Relaxed structures: MgSe/Cd0.5625Mg0.4375S on InP(001)

Each layer is strained to the substrate's lattice, and an alloy is one quasirandom cell.

A superlattice of the two layers (Cd13Mg35S24Se24), relaxed in r2SCAN:
96
Lattice="8.3226 0 0 0 8.3226 0 0 0 34.7628" pbc="T T T"
Mg 8.313 8.316 0.74
Mg 4.17 4.174 0.76
Mg 8.314 4.173 0.752
Mg 4.169 8.316 0.759
Se 2.078 4.164 2.239
Se 2.074 8.322 2.227
Se 6.247 8.315 2.249
Se 6.244 4.171 2.261
Mg 2.079 2.081 3.733
Mg 6.243 2.081 3.741
Mg 2.079 6.243 3.738
Mg 6.244 6.243 3.756
Se 0.002 2.079 5.241
Se 4.159 2.079 5.238
Se 0.005 6.244 5.248
Se 4.156 6.245 5.245
Mg 0.001 0.002 6.745
Mg 4.16 0.002 6.744
Mg 0.001 4.16 6.742
Mg 4.16 4.16 6.741
Se 2.08 0 8.245
Se 6.242 0 8.242
Se 2.08 4.161 8.244
Se 6.242 4.162 8.241
Mg 2.079 2.081 9.742
Mg 6.243 2.081 9.742
Mg 2.079 6.242 9.744
Mg 6.243 6.242 9.743
Se 0 2.078 11.244
Se 4.161 2.08 11.237
Se 0 6.244 11.247
Se 4.161 6.242 11.241
Mg 4.16 0.002 12.737
Mg 0.001 4.16 12.742
Mg 4.16 4.159 12.736
Mg 0.001 0.002 12.751
Se 2.088 0.003 14.248
Se 6.233 0.006 14.242
Se 2.083 4.157 14.24
Se 6.239 4.155 14.233
Mg 6.225 2.083 15.747
Mg 2.098 6.239 15.737
Mg 6.224 6.239 15.724
Mg 2.098 2.083 15.751
Se 8.321 2.075 17.21
Se 4.169 6.18 17.241
Se 8.315 6.25 17.184
Se 4.163 2.135 17.264
Mg 4.168 4.167 18.82
Cd 8.306 4.172 18.811
Cd 4.174 8.31 18.812
Cd 8.311 8.314 18.829
S 2.136 4.226 20.188
S 6.18 4.159 20.232
S 2.084 8.27 20.286
S 6.239 8.32 20.327
Cd 2.088 2.115 21.628
Mg 6.239 2.105 21.593
Mg 2.084 6.219 21.622
Mg 6.237 6.214 21.597
S 4.167 6.169 22.928
S 8.315 6.165 22.919
S 4.24 2.146 23.005
S 8.25 2.149 22.993
Cd 4.187 8.296 24.335
Cd 8.295 8.298 24.338
Mg 4.183 4.18 24.367
Mg 8.303 4.178 24.37
S 2.083 4.163 25.65
S 6.241 4.237 25.722
S 2.084 8.32 25.766
S 6.237 8.262 25.844
Cd 2.095 2.116 27.174
Cd 6.226 2.123 27.163
Cd 2.1 6.206 27.185
Mg 6.233 6.213 27.181
S 8.262 6.23 28.545
S 8.32 2.094 28.615
S 4.23 6.165 28.599
S 4.163 2.148 28.668
Mg 4.176 4.179 30.046
Cd 4.183 8.297 30.012
Cd 8.302 8.301 30.027
Cd 8.298 4.185 30.065
S 2.141 4.237 31.414
S 6.172 4.167 31.484
S 2.084 8.255 31.459
S 6.239 8.317 31.53
Cd 2.09 2.096 32.811
Mg 6.234 2.092 32.809
Mg 2.087 6.234 32.841
Mg 6.232 6.233 32.832
S 4.224 2.083 34.222
S 8.262 2.09 34.198
S 4.161 6.243 34.177
S 8.32 6.235 34.154
